Relaxed point defects in Mg10Sb2Te7 (C2)

Each is one defect in a periodic cell, named by the atoms that it adds and removes. Nearby atoms may have rearranged, and its site needn't be the most stable one. Unless it was free, the lattice is the bulk crystal's, which may come from another functional.

One Te vacancy (Mg40Sb8Te27, charge +2), relaxed in r2SCAN+rVV10:
75
Lattice="-4.3564 9.7671 -8.721 -4.3564 -9.7671 -8.721 -14.5008 0 -0.0092" pbc="T T T"
Sb -18.813 0.043 -15.99
Mg -16.71 -1.587 -15.172
Mg -9.495 1.655 -15.061
Te -14.507 0.025 -14.554
Mg -12.407 -1.634 -13.787
Mg -19.556 1.634 -13.787
Te -17.416 -3.28 -13.091
Te -10.163 -0.122 -13.082
Te -17.412 3.293 -13.089
Mg -15.226 -4.847 -12.418
Mg -7.916 -1.634 -12.384
Mg -15.273 1.628 -12.391
Mg -7.18 4.347 -12.135
Te -13.06 -3.292 -11.631
Te -5.816 0.023 -11.615
Sb -13.009 3.284 -11.583
Te -20.162 6.516 -11.604
Mg -10.829 1.661 -11.109
Mg -18.116 -1.597 -11.002
Mg -10.883 -4.891 -10.917
Mg -18.008 4.854 -10.881
Te -8.75 -3.234 -10.248
Sb -16.013 0.038 -10.185
Te -15.946 6.538 -10.168
Te -15.934 -6.492 -10.138
Te -8.711 3.279 -10.089
Mg -6.574 -8.127 -9.598
Mg -6.534 -4.773 -9.632
Mg -13.88 1.626 -9.552
Mg -13.981 -1.736 -9.549
Mg -13.741 5.01 -9.514
Mg -6.66 7.978 -9.454
Mg -13.681 -8.14 -9.445
Mg -6.473 1.518 -9.364
Te -18.855 -3.251 -8.854
Te -4.353 -9.73 -8.71
Te -11.563 -6.475 -8.722
Te -11.609 0.04 -8.735
Te -4.41 3.298 -8.731
Te -11.614 6.523 -8.594
Mg -9.495 -8.255 -8.092
Mg -9.298 -1.785 -7.994
Mg -16.785 1.638 -8.019
Mg -16.589 -8.136 -7.902
Mg -16.721 -4.76 -7.949
Mg -9.389 1.645 -7.851
Mg -16.481 8.033 -7.912
Mg -9.436 4.995 -7.815
Te -7.259 -6.499 -7.362
Te -14.518 -3.232 -7.292
Te -14.528 3.279 -7.321
Mg -4.876 -1.173 -7.202
Sb -7.327 -0.027 -7.156
Te -7.219 6.53 -7.199
Mg -12.457 -4.919 -6.582
Mg -5.083 4.876 -6.531
Mg -12.376 1.699 -6.352
Sb -2.968 -6.477 -5.866
Te -10.304 -3.256 -5.861
Te -17.364 0.005 -5.832
Sb -10.155 3.236 -5.766
Te -2.908 6.479 -5.82
Mg -8.785 -5.427 -5.317
Mg -15.242 -1.656 -5.132
Mg -7.929 1.677 -4.979
Mg -15.246 4.918 -5.044
Te -13.055 -0.104 -4.369
Te -5.803 3.319 -4.362
Mg -3.675 1.678 -3.747
Mg -10.867 -1.66 -3.612
Sb -15.955 3.24 -2.967
Te -8.74 -0.008 -2.907
Mg -13.732 1.701 -2.387
Sb -4.276 -0.033 -1.574
Mg -6.72 -1.187 -1.538

One Te vacancy (Mg40Sb8Te27, charge -2), relaxed in r2SCAN+rVV10:
75
Lattice="-4.3564 9.7671 -8.721 -4.3564 -9.7671 -8.721 -14.5008 0 -0.0092" pbc="T T T"
Sb -18.934 0.111 -15.909
Mg -16.776 -1.56 -15.252
Mg -9.512 1.798 -15.055
Te -14.538 -0.021 -14.55
Mg -12.383 -1.648 -13.843
Mg -19.668 1.779 -13.676
Te -17.413 -3.242 -13.08
Te -10.169 -0.084 -13.092
Te -17.411 3.314 -13.091
Mg -15.162 1.769 -12.497
Mg -15.23 -4.857 -12.411
Mg -7.951 -1.647 -12.345
Mg -8.46 5.479 -12.208
Sb -12.944 3.45 -11.792
Te -13.025 -3.292 -11.643
Te -20.298 -0.024 -11.634
Te -20.237 6.446 -11.64
Mg -10.823 1.777 -11.11
Mg -10.854 -4.941 -10.92
Mg -18.068 -1.564 -10.903
Mg -18.067 4.878 -10.89
Sb -15.896 0.105 -10.267
Te -8.74 -3.259 -10.191
Te -15.959 6.563 -10.178
Te -15.875 -6.548 -10.133
Te -8.636 3.239 -10.101
Mg -13.776 1.791 -9.673
Mg -6.645 -8.143 -9.575
Mg -6.476 -4.837 -9.588
Mg -13.686 5.031 -9.571
Mg -6.761 7.994 -9.588
Mg -13.636 -8.386 -9.511
Mg -13.914 -1.689 -9.534
Mg -6.401 1.547 -9.407
Te -11.673 -6.501 -8.752
Te -18.874 -3.209 -8.805
Te -4.348 -9.686 -8.688
Te -11.62 0.073 -8.745
Te -18.801 3.266 -8.713
Te -11.603 6.599 -8.663
Mg -9.57 -8.21 -8.044
Mg -16.829 1.392 -7.954
Mg -16.772 -4.741 -7.883
Mg -9.21 -1.771 -7.869
Mg -9.317 1.62 -7.868
Mg -9.51 4.943 -7.895
Mg -16.551 8.079 -7.928
Mg -16.699 -7.972 -7.773
Te -7.341 -6.511 -7.354
Te -14.501 -3.208 -7.284
Te -14.579 3.234 -7.325
Te -7.238 6.502 -7.271
Sb -7.189 0.008 -7.233
Mg -12.388 -4.89 -6.57
Mg -5.116 4.827 -6.538
Mg -12.375 1.716 -6.364
Mg -5.596 -2.216 -6.335
Te -10.21 -3.332 -5.82
Te -3.15 -0.3 -5.847
Te -2.94 6.47 -5.811
Sb -10.125 3.21 -5.738
Sb -3.028 -6.304 -5.642
Mg -7.483 -4.278 -5.208
Mg -15.325 -1.635 -5.077
Mg -7.945 1.516 -4.963
Mg -15.232 4.913 -5.043
Te -13.044 -0.104 -4.37
Te -5.8 3.245 -4.365
Mg -3.659 1.51 -3.772
Mg -10.768 -1.645 -3.668
Sb -15.978 3.192 -3.012
Te -8.443 -0.307 -2.893
Mg -6.001 -2.217 -2.39
Mg -13.727 1.701 -2.368
Sb -4.416 0.018 -1.493

One Te vacancy (Mg40Sb8Te27, charge +1, atomic moments summing to 0.2 μB), relaxed in r2SCAN+rVV10:
75
Lattice="-4.3564 9.7671 -8.721 -4.3564 -9.7671 -8.721 -14.5008 0 -0.0092" pbc="T T T"
Sb -18.825 0.072 -15.97
Mg -16.72 -1.565 -15.17
Mg -9.509 1.682 -15.051
Te -14.507 0.028 -14.545
Mg -12.411 -1.637 -13.796
Mg -19.586 1.678 -13.773
Te -17.416 -3.269 -13.089
Te -10.168 -0.127 -13.084
Te -17.42 3.34 -13.086
Mg -15.229 -4.856 -12.427
Mg -7.926 -1.642 -12.375
Mg -15.252 1.687 -12.396
Mg -6.632 3.978 -12.006
Te -13.068 -3.286 -11.635
Te -5.825 0.011 -11.621
Sb -12.961 3.339 -11.592
Mg -10.824 1.677 -11.112
Mg -18.11 -1.577 -11
Mg -10.893 -4.893 -10.929
Mg -18.027 4.915 -10.88
Te -8.758 -3.242 -10.244
Sb -16.007 0.068 -10.205
Te -15.925 6.555 -10.155
Te -15.94 -6.494 -10.144
Te -8.69 3.286 -10.125
Mg -6.545 -4.785 -9.6
Mg -13.854 1.665 -9.593
Mg -6.587 -8.099 -9.548
Mg -13.981 -1.712 -9.549
Mg -13.72 5.01 -9.51
Mg -6.656 7.987 -9.467
Mg -13.691 -8.139 -9.442
Mg -6.459 1.544 -9.378
Te -18.857 -3.242 -8.869
Te -4.357 -9.734 -8.703
Te -11.584 -6.457 -8.733
Te -11.613 0.031 -8.738
Te -4.39 3.322 -8.726
Te -11.602 6.539 -8.576
Mg -9.51 -8.231 -8.085
Mg -9.302 -1.779 -7.986
Mg -16.78 1.639 -8.021
Mg -16.62 -8.098 -7.859
Mg -16.736 -4.767 -7.941
Mg -9.38 1.668 -7.905
Mg -9.418 4.981 -7.855
Mg -16.485 8.058 -7.91
Te -7.281 -6.484 -7.332
Te -14.529 -3.225 -7.302
Te -14.525 3.278 -7.315
Mg -4.896 -1.205 -7.17
Sb -7.321 -0.012 -7.181
Te -7.213 6.531 -7.205
Mg -12.416 -4.859 -6.574
Mg -5.077 4.879 -6.522
Mg -12.366 1.689 -6.363
Te -10.246 -3.236 -5.85
Sb -3.016 -6.43 -5.848
Te -17.371 0.005 -5.838
Sb -10.149 3.24 -5.785
Te -17.402 6.484 -5.825
Mg -9.331 -5.812 -5.444
Mg -15.246 -1.661 -5.121
Mg -7.936 1.667 -4.996
Mg -15.243 4.913 -5.035
Te -13.051 -0.103 -4.37
Te -5.803 3.307 -4.365
Mg -3.667 1.671 -3.737
Mg -10.854 -1.666 -3.63
Sb -15.956 3.24 -2.954
Te -15.829 -3.227 -2.889
Te -8.734 -0.002 -2.904
Mg -13.742 1.684 -2.375
Mg -6.703 -1.218 -1.578
Sb -4.285 -0.017 -1.556

One Te vacancy (Mg40Sb8Te27, charge -3, atomic moments summing to 0.2 μB), relaxed in r2SCAN+rVV10:
75
Lattice="-4.3564 9.7671 -8.721 -4.3564 -9.7671 -8.721 -14.5008 0 -0.0092" pbc="T T T"
Sb -18.94 0.107 -15.916
Mg -16.766 -1.548 -15.272
Mg -9.527 1.868 -15.038
Te -14.544 0.011 -14.541
Mg -12.38 -1.608 -13.832
Mg -19.663 1.793 -13.703
Te -17.413 -3.228 -13.098
Te -10.168 -0.033 -13.081
Te -17.415 3.331 -13.088
Mg -15.181 1.78 -12.451
Mg -15.235 -4.854 -12.433
Mg -8.733 5.367 -12.368
Mg -7.959 -1.615 -12.341
Te -13.027 -3.286 -11.654
Sb -12.986 3.451 -11.74
Te -5.869 6.386 -11.693
Te -20.295 -0.001 -11.635
Mg -10.807 1.864 -11.114
Mg -10.853 -4.942 -10.927
Mg -18.074 -1.575 -10.904
Mg -18.137 4.918 -10.916
Sb -15.907 0.081 -10.255
Te -15.888 -6.541 -10.166
Te -8.736 -3.256 -10.199
Te -15.992 6.553 -10.168
Te -8.614 3.267 -10.065
Mg -13.788 1.776 -9.659
Mg -6.666 -8.15 -9.576
Mg -6.458 -4.831 -9.581
Mg -6.823 7.946 -9.634
Mg -13.657 -8.365 -9.509
Mg -13.906 -1.689 -9.527
Mg -13.711 5.019 -9.532
Mg -6.405 1.553 -9.385
Te -18.865 -3.187 -8.788
Te -4.363 -9.686 -8.695
Te -11.679 -6.489 -8.749
Te -11.606 0.069 -8.743
Te -18.802 3.285 -8.718
Te -11.607 6.607 -8.672
Mg -9.568 -8.205 -8.064
Mg -16.806 1.43 -7.964
Mg -16.746 -4.736 -7.919
Mg -9.292 1.613 -7.879
Mg -9.518 4.95 -7.884
Mg -16.573 8.091 -7.932
Mg -16.707 -7.97 -7.796
Mg -9.186 -1.808 -7.839
Te -7.354 -6.502 -7.386
Te -14.463 -3.217 -7.278
Te -14.57 3.23 -7.292
Te -7.243 6.522 -7.255
Sb -7.177 -0.016 -7.23
Mg -12.315 -4.861 -6.541
Mg -5.123 4.833 -6.535
Mg -12.365 1.684 -6.359
Mg -5.531 -2.191 -6.225
Te -3.095 -0.25 -5.87
Te -10.068 -3.401 -5.766
Te -2.947 6.482 -5.8
Sb -2.996 -6.294 -5.689
Sb -10.125 3.197 -5.74
Mg -7.206 -4.45 -5.079
Mg -15.332 -1.661 -5.07
Mg -7.947 1.492 -4.969
Mg -15.235 4.915 -5.035
Te -13.035 -0.144 -4.367
Te -5.804 3.234 -4.371
Mg -3.648 1.508 -3.775
Mg -10.751 -1.687 -3.671
Sb -15.968 3.191 -3.006
Te -8.474 -0.286 -2.874
Mg -6.015 -2.209 -2.468
Mg -13.731 1.678 -2.379
Sb -4.436 0.014 -1.507

One Sb vacancy (Mg40Sb7Te28, charge +3), relaxed in r2SCAN+rVV10:
75
Lattice="-4.3564 9.7671 -8.721 -4.3564 -9.7671 -8.721 -14.5008 0 -0.0092" pbc="T T T"
Mg -16.178 -2.036 -15.107
Mg -9.597 1.704 -14.996
Te -14.471 -0.027 -14.526
Te -7.332 -3.355 -14.438
Mg -12.329 -1.674 -13.773
Mg -19.812 2.08 -13.272
Te -17.366 3.231 -13.167
Te -17.478 -3.264 -13.059
Te -10.167 -0.094 -13.025
Mg -15.223 -4.797 -12.5
Mg -15.237 1.592 -12.386
Mg -7.963 -1.613 -12.317
Mg -7.964 4.981 -12.315
Te -20.267 -0.041 -11.662
Sb -5.818 -6.486 -11.629
Te -13.029 -3.33 -11.619
Sb -13.075 3.261 -11.645
Te -20.198 6.446 -11.621
Mg -10.842 1.737 -11.055
Mg -17.995 4.801 -10.967
Mg -10.78 -4.854 -10.897
Mg -18.061 -1.578 -10.868
Mg -13.431 -7.628 -10.213
Te -15.952 -6.471 -10.15
Te -8.688 -3.222 -10.179
Sb -15.936 0.022 -10.179
Te -15.923 6.53 -10.203
Te -8.604 3.24 -10.136
Mg -6.639 -8.104 -9.581
Mg -13.823 1.638 -9.554
Mg -6.844 7.924 -9.569
Mg -6.473 -4.775 -9.516
Mg -13.904 -1.733 -9.524
Mg -13.718 4.932 -9.501
Mg -6.35 1.538 -9.4
Te -11.537 6.494 -8.769
Te -18.837 -9.711 -8.721
Te -11.559 -6.432 -8.693
Te -4.36 -3.173 -8.728
Te -11.58 0.042 -8.716
Te -18.818 3.34 -8.73
Mg -17.486 7.417 -8.209
Mg -9.555 -8.269 -8.049
Mg -16.906 -7.88 -7.997
Mg -16.797 1.548 -8.009
Mg -16.692 -4.618 -7.896
Mg -9.267 -1.75 -7.924
Mg -9.33 1.626 -7.878
Mg -9.379 4.926 -7.892
Te -7.342 -6.525 -7.321
Sb -7.224 -0.008 -7.265
Te -14.534 3.247 -7.306
Te -14.443 -3.195 -7.235
Te -7.165 6.515 -7.221
Mg -12.347 -4.841 -6.54
Mg -5.092 -1.62 -6.527
Mg -12.332 1.715 -6.375
Mg -5.152 4.736 -6.442
Sb -3.01 -6.421 -5.842
Te -10.155 -3.3 -5.806
Te -2.928 -0.034 -5.822
Sb -10.092 3.228 -5.753
Mg -15.3 -1.622 -5.087
Mg -15.246 4.844 -5.072
Mg -7.987 -4.865 -5.012
Mg -7.92 1.515 -5.033
Te -5.787 -3.285 -4.374
Te -13.057 -0.101 -4.413
Te -5.855 3.21 -4.275
Mg -10.884 -1.643 -3.697
Mg -3.631 1.638 -3.738
Te -8.702 -0.132 -2.867
Mg -13.762 1.7 -2.499
Mg -6.445 -1.647 -2.209
Sb -4.359 0.026 -1.523

One Sb vacancy (Mg40Sb7Te28, charge -3, atomic moments summing to 0.5 μB), relaxed in r2SCAN+rVV10:
75
Lattice="-4.3564 9.7671 -8.721 -4.3564 -9.7671 -8.721 -14.5008 0 -0.0092" pbc="T T T"
Sb -19.023 0.204 -15.846
Mg -16.874 -1.483 -15.273
Te -14.562 -0.021 -14.551
Mg -8.82 2.507 -14.643
Mg -12.307 -1.535 -13.836
Mg -20.189 2.112 -13.836
Te -10.052 0.052 -13.297
Te -17.414 -3.213 -13.079
Te -17.532 3.231 -13.123
Mg -7.822 4.533 -12.864
Mg -15.239 -4.862 -12.375
Mg -7.934 -1.54 -12.403
Mg -15.336 1.648 -12.445
Te -13.013 -3.248 -11.674
Te -20.272 0.056 -11.689
Sb -13.071 3.244 -11.694
Te -5.859 6.331 -11.729
Mg -10.744 1.762 -11.237
Mg -18.105 4.865 -10.972
Mg -10.856 -4.89 -10.914
Mg -18.166 -1.61 -10.862
Te -8.698 -3.227 -10.25
Te -15.966 -6.504 -10.204
Sb -15.954 0.011 -10.189
Te -15.933 6.485 -10.22
Te -8.66 3.296 -10.081
Mg -13.814 1.625 -9.603
Mg -13.683 4.968 -9.569
Mg -6.676 7.927 -9.618
Mg -6.461 -4.803 -9.489
Mg -13.989 -1.831 -9.468
Mg -13.811 -8.162 -9.382
Mg -6.377 -8.207 -9.364
Mg -6.418 1.556 -9.448
Te -11.561 0.023 -8.805
Te -11.629 -6.46 -8.736
Te -18.812 -3.25 -8.669
Te -18.836 3.31 -8.729
Te -11.628 6.607 -8.664
Mg -9.505 -8.127 -7.97
Mg -9.237 -1.757 -7.955
Mg -16.795 1.536 -8.002
Mg -16.495 8.067 -7.969
Mg -17.015 -8.145 -7.904
Mg -9.334 1.68 -7.895
Mg -9.486 4.983 -7.874
Mg -17.072 -5.24 -7.369
Te -7.224 -6.493 -7.267
Te -14.634 -3.429 -7.3
Te -14.524 3.249 -7.32
Sb -7.232 0.021 -7.228
Te -7.222 6.525 -7.247
Mg -12.403 -4.918 -6.521
Mg -5.112 -1.669 -6.499
Mg -5.084 4.869 -6.519
Mg -12.324 1.672 -6.437
Te -10.142 -3.337 -5.839
Te -2.919 -0.043 -5.79
Sb -10.152 3.248 -5.768
Te -17.389 6.469 -5.822
Mg -15.3 -1.772 -5.158
Mg -7.866 -4.823 -5.019
Mg -7.957 1.609 -4.987
Mg -15.223 4.9 -4.952
Te -13.03 -0.197 -4.545
Te -5.727 -3.231 -4.259
Te -5.781 3.264 -4.349
Mg -10.798 -1.669 -3.668
Mg -3.614 1.613 -3.622
Sb -15.923 3.207 -2.878
Te -8.704 -0.023 -2.837
Mg -13.66 1.61 -2.51
Mg -6.456 -1.563 -2.13
Sb -4.295 0.055 -1.388
Te -14.415 -0.306 -0.454

One Sb vacancy (Mg40Sb7Te28, charge -2, atomic moments summing to 0.2 μB), relaxed in r2SCAN+rVV10:
75
Lattice="-4.3564 9.7671 -8.721 -4.3564 -9.7671 -8.721 -14.5008 0 -0.0092" pbc="T T T"
Sb -18.981 0.185 -15.846
Mg -16.79 -1.47 -15.305
Mg -8.596 2.615 -14.708
Te -7.265 -3.276 -14.512
Te -14.531 0.028 -14.528
Mg -12.244 -1.444 -13.828
Mg -20.216 1.858 -13.741
Te -9.976 0.181 -13.333
Te -17.398 -3.2 -13.132
Te -17.656 3.209 -13.109
Mg -7.789 4.545 -12.693
Mg -15.202 -4.805 -12.441
Mg -7.989 -1.544 -12.382
Mg -15.394 1.668 -12.429
Te -12.998 -3.199 -11.688
Sb -13.109 3.247 -11.688
Te -5.84 6.363 -11.691
Te -5.821 0.001 -11.583
Mg -10.802 1.732 -11.193
Mg -10.891 -4.896 -10.916
Mg -18.129 -1.591 -10.941
Mg -18.114 4.855 -10.928
Te -15.889 -6.536 -10.302
Te -8.745 -3.237 -10.241
Sb -15.977 0.019 -10.169
Te -15.944 6.479 -10.193
Te -8.685 3.273 -10.058
Mg -13.838 1.63 -9.595
Mg -13.681 4.973 -9.552
Mg -6.671 7.965 -9.576
Mg -6.486 -4.787 -9.533
Mg -14.034 -1.85 -9.468
Mg -13.725 -8.194 -9.382
Mg -6.373 -8.186 -9.408
Mg -6.436 1.544 -9.371
Te -11.596 0.007 -8.799
Te -11.585 -6.464 -8.706
Te -4.383 -3.16 -8.745
Te -4.364 3.312 -8.684
Te -11.601 6.602 -8.679
Mg -16.889 -8.153 -7.983
Mg -16.822 1.536 -7.979
Mg -9.421 -8.096 -7.93
Mg -9.279 -1.791 -7.932
Mg -9.362 1.643 -7.877
Mg -9.474 4.986 -7.854
Mg -16.498 8.062 -7.946
Mg -17.128 -5.176 -7.847
Te -14.721 -3.495 -7.309
Te -14.542 3.25 -7.315
Te -7.036 -6.468 -7.234
Sb -7.274 -0.018 -7.186
Te -7.227 6.556 -7.219
Mg -12.462 -4.96 -6.508
Mg -5.124 -1.675 -6.483
Mg -5.103 4.885 -6.492
Mg -12.349 1.677 -6.425
Te -10.199 -3.375 -5.825
Te -2.94 -0.052 -5.774
Sb -10.156 3.232 -5.77
Mg -15.325 -1.782 -5.168
Mg -7.909 -4.834 -5.021
Mg -7.974 1.596 -4.964
Mg -15.23 4.924 -4.978
Te -13.038 -0.232 -4.561
Te -5.71 -3.3 -4.273
Te -5.803 3.259 -4.341
Mg -10.802 -1.69 -3.647
Mg -3.618 1.633 -3.624
Sb -15.906 3.222 -2.904
Te -8.676 -0.072 -2.83
Mg -13.663 1.594 -2.549
Mg -6.409 -1.597 -2.147
Sb -4.294 0.082 -1.375
Te -14.392 -0.247 -0.42

One Sb vacancy (Mg40Sb7Te28, charge -4, atomic moments summing to 0.2 μB), relaxed in r2SCAN+rVV10:
75
Lattice="-4.3564 9.7671 -8.721 -4.3564 -9.7671 -8.721 -14.5008 0 -0.0092" pbc="T T T"
Sb -19.039 0.239 -15.811
Mg -16.891 -1.457 -15.305
Te -14.575 -0.015 -14.557
Mg -8.814 2.411 -14.491
Mg -12.385 -1.614 -13.813
Mg -20.33 2.161 -13.793
Te -10.146 -0.075 -13.26
Te -17.408 -3.216 -13.116
Te -17.559 3.244 -13.119
Mg -7.728 4.602 -12.958
Mg -15.35 1.672 -12.46
Mg -15.287 -4.918 -12.362
Mg -7.958 -1.564 -12.393
Te -13.062 -3.314 -11.665
Te -20.286 0.03 -11.691
Sb -13.065 3.256 -11.716
Te -5.825 6.367 -11.661
Mg -10.685 1.828 -11.334
Mg -18.087 4.871 -10.951
Mg -10.882 -4.913 -10.907
Mg -18.165 -1.61 -10.9
Te -15.992 -6.526 -10.187
Te -8.724 -3.25 -10.239
Sb -15.936 0.01 -10.212
Te -15.918 6.502 -10.196
Te -8.624 3.302 -10.102
Mg -13.789 1.625 -9.635
Mg -13.663 4.976 -9.586
Mg -6.66 7.953 -9.567
Mg -6.464 -4.799 -9.507
Mg -13.924 -1.793 -9.483
Mg -6.417 1.533 -9.456
Mg -13.85 -8.179 -9.371
Mg -6.359 -8.195 -9.354
Te -11.533 0.043 -8.834
Te -11.652 -6.477 -8.73
Te -18.818 -3.236 -8.729
Te -18.828 3.287 -8.723
Te -11.611 6.615 -8.679
Mg -9.506 -8.11 -7.97
Mg -9.255 -1.759 -7.951
Mg -16.77 1.52 -8.012
Mg -9.318 1.698 -7.923
Mg -9.487 4.959 -7.907
Mg -16.496 8.111 -7.947
Mg -17.079 -8.07 -7.825
Te -7.23 -6.486 -7.285
Te -14.56 -3.371 -7.329
Te -14.506 3.246 -7.339
Mg -17.084 -5.118 -7.156
Sb -7.238 0.007 -7.227
Te -7.238 6.496 -7.24
Mg -12.397 -4.91 -6.512
Mg -5.094 -1.686 -6.539
Mg -12.306 1.652 -6.463
Mg -5.088 4.85 -6.518
Te -10.117 -3.35 -5.826
Te -2.905 -0.058 -5.799
Sb -10.158 3.25 -5.783
Te -17.395 6.459 -5.828
Mg -15.295 -1.808 -5.151
Mg -7.808 -4.825 -5.028
Mg -7.975 1.604 -4.997
Mg -15.22 4.898 -4.965
Te -13.023 -0.2 -4.559
Te -5.704 -3.202 -4.267
Te -5.787 3.246 -4.344
Mg -10.796 -1.675 -3.669
Mg -3.605 1.598 -3.627
Sb -15.92 3.2 -2.895
Te -8.71 -0.019 -2.838
Mg -13.65 1.599 -2.518
Mg -6.447 -1.549 -2.148
Sb -4.288 0.064 -1.376
Te -14.403 -0.291 -0.465

One interstitial Te atom (Mg40Sb8Te29, charge -2), relaxed in r2SCAN+rVV10:
77
Lattice="-4.3564 9.7671 -8.721 -4.3564 -9.7671 -8.721 -14.5008 0 -0.0092" pbc="T T T"
Sb -18.932 0.023 -15.921
Mg -9.601 1.783 -15.285
Mg -16.799 -1.639 -15.248
Te -14.639 -0.027 -14.556
Te -7.438 -3.13 -14.373
Sb -7.432 3.168 -14.381
Mg -12.538 -1.691 -13.833
Mg -19.632 1.606 -13.661
Te -10.323 -0.08 -13.537
Te -17.482 -3.251 -13.055
Te -17.447 3.229 -12.997
Mg -15.277 -4.875 -12.476
Mg -15.233 1.638 -12.373
Mg -7.812 5.141 -12.435
Mg -8.302 -1.436 -12.117
Sb -5.89 -6.464 -11.667
Te -13.127 -3.312 -11.59
Mg -10.46 2.065 -11.647
Te -5.919 -0.035 -11.544
Sb -13.017 3.194 -11.548
Mg -10.934 -4.948 -10.92
Mg -18.116 -1.532 -10.911
Mg -18.155 4.905 -10.885
Sb -15.92 0.015 -10.221
Te -8.487 3.523 -10.183
Te -8.797 -3.38 -10.131
Te -15.966 6.466 -10.095
Te -15.938 -6.412 -10.04
Te -10.508 -0.038 -9.924
Mg -13.22 0.971 -9.737
Mg -6.687 -8.081 -9.6
Mg -6.528 -4.769 -9.561
Mg -6.676 8.003 -9.55
Mg -13.728 -8.231 -9.397
Mg -6.437 1.607 -9.355
Mg -13.75 4.852 -9.426
Mg -14.277 -2.047 -9.314
Te -4.406 -9.656 -8.728
Te -11.663 -6.496 -8.703
Te -4.456 -3.134 -8.722
Te -18.827 3.318 -8.683
Te -11.662 6.586 -8.721
Mg -9.618 -8.269 -8.052
Mg -16.66 1.597 -8.045
Mg -9.473 1.625 -8.03
Mg -9.511 5.01 -7.952
Mg -9.447 -1.72 -7.912
Mg -16.602 8.004 -7.87
Mg -16.657 -8.097 -7.816
Mg -17.061 -4.897 -7.823
Te -7.438 -6.449 -7.356
Te -12.874 -0.553 -7.392
Te -7.266 6.514 -7.265
Sb -7.324 0.012 -7.206
Te -14.618 3.372 -7.175
Te -14.766 -3.68 -7.115
Mg -12.406 -4.98 -6.468
Mg -5.121 -1.512 -6.522
Mg -5.102 4.895 -6.504
Mg -12.589 1.795 -6.008
Te -17.337 -0.037 -5.872
Sb -10.211 3.245 -5.88
Te -10.228 -3.338 -5.722
Mg -14.88 -1.39 -5.416
Mg -8.016 1.646 -5.058
Mg -15.388 5.023 -5.052
Mg -8.036 -4.889 -4.932
Te -5.811 -3.244 -4.388
Te -5.839 3.264 -4.371
Te -12.975 0.032 -3.835
Mg -3.668 1.596 -3.765
Mg -10.816 -1.662 -3.517
Te -15.766 -3.08 -3.038
Te -8.677 0 -2.876
Mg -6.523 -1.632 -2.199
Mg -13.807 1.92 -2.17
Sb -4.368 -0.008 -1.511

One interstitial Te atom (Mg40Sb8Te29, charge -1, atomic moments summing to 0.6 μB), loosely relaxed in r2SCAN+rVV10:
77
Lattice="-4.3564 9.7671 -8.721 -4.3564 -9.7671 -8.721 -14.5008 0 -0.0092" pbc="T T T"
Sb -18.908 0.023 -15.925
Mg -16.758 -1.622 -15.241
Mg -9.572 1.753 -15.236
Te -7.344 -3.27 -14.499
Te -14.58 -0.029 -14.536
Sb -7.394 3.185 -14.406
Mg -12.454 -1.642 -13.755
Mg -19.617 1.613 -13.677
Te -10.165 -0.091 -13.368
Te -17.453 -3.266 -13.07
Te -17.44 3.226 -13.007
Mg -15.245 -4.869 -12.468
Mg -15.23 1.629 -12.378
Mg -7.889 5.089 -12.443
Mg -8.038 -1.621 -12.313
Sb -5.893 -6.459 -11.667
Te -13.106 -3.311 -11.571
Te -5.849 -0.054 -11.563
Mg -10.537 2.134 -11.599
Sb -13.06 3.252 -11.6
Mg -10.91 -4.939 -10.918
Mg -18.08 -1.575 -10.898
Mg -18.138 4.863 -10.882
Te -8.79 -3.3 -10.182
Sb -15.907 0.018 -10.197
Te -8.508 3.48 -10.159
Te -15.936 -6.434 -10.06
Te -15.985 6.487 -10.148
Te -10.867 0.001 -9.878
Mg -6.684 -8.084 -9.594
Mg -6.546 -4.753 -9.558
Mg -13.467 1.308 -9.501
Mg -13.733 4.942 -9.506
Mg -6.713 8.021 -9.496
Mg -13.709 -8.225 -9.4
Mg -6.443 1.565 -9.38
Mg -14.159 -1.953 -9.322
Te -4.405 -9.678 -8.709
Te -11.659 -6.474 -8.699
Te -4.445 -3.152 -8.722
Te -4.36 3.292 -8.683
Te -11.642 6.606 -8.726
Mg -9.519 1.624 -8.058
Mg -9.616 -8.245 -8.032
Mg -9.505 -1.705 -7.953
Mg -16.743 1.57 -8.049
Mg -9.496 5.035 -7.935
Mg -16.569 8.019 -7.917
Mg -16.641 -8.102 -7.824
Mg -17 -4.872 -7.833
Te -12.589 -0.563 -7.378
Te -7.404 -6.465 -7.347
Te -14.565 3.287 -7.308
Sb -7.385 0.006 -7.249
Te -7.258 6.541 -7.207
Te -14.731 -3.559 -7.106
Mg -5.174 -1.528 -6.556
Mg -12.407 -4.965 -6.463
Mg -5.138 4.853 -6.511
Mg -12.552 1.822 -5.973
Te -17.394 -0.041 -5.866
Sb -10.196 3.255 -5.879
Te -10.217 -3.339 -5.759
Mg -15.123 -1.546 -5.175
Mg -8.023 1.633 -5.07
Mg -15.288 4.928 -5.086
Mg -8.033 -4.854 -4.966
Te -5.825 -3.225 -4.392
Te -5.852 3.248 -4.364
Te -13.104 -0.022 -3.916
Mg -3.678 1.602 -3.747
Mg -10.852 -1.658 -3.582
Te -15.848 -3.177 -2.934
Te -8.723 -0.001 -2.897
Mg -6.545 -1.603 -2.21
Mg -13.821 1.894 -2.172
Sb -4.384 0.006 -1.496
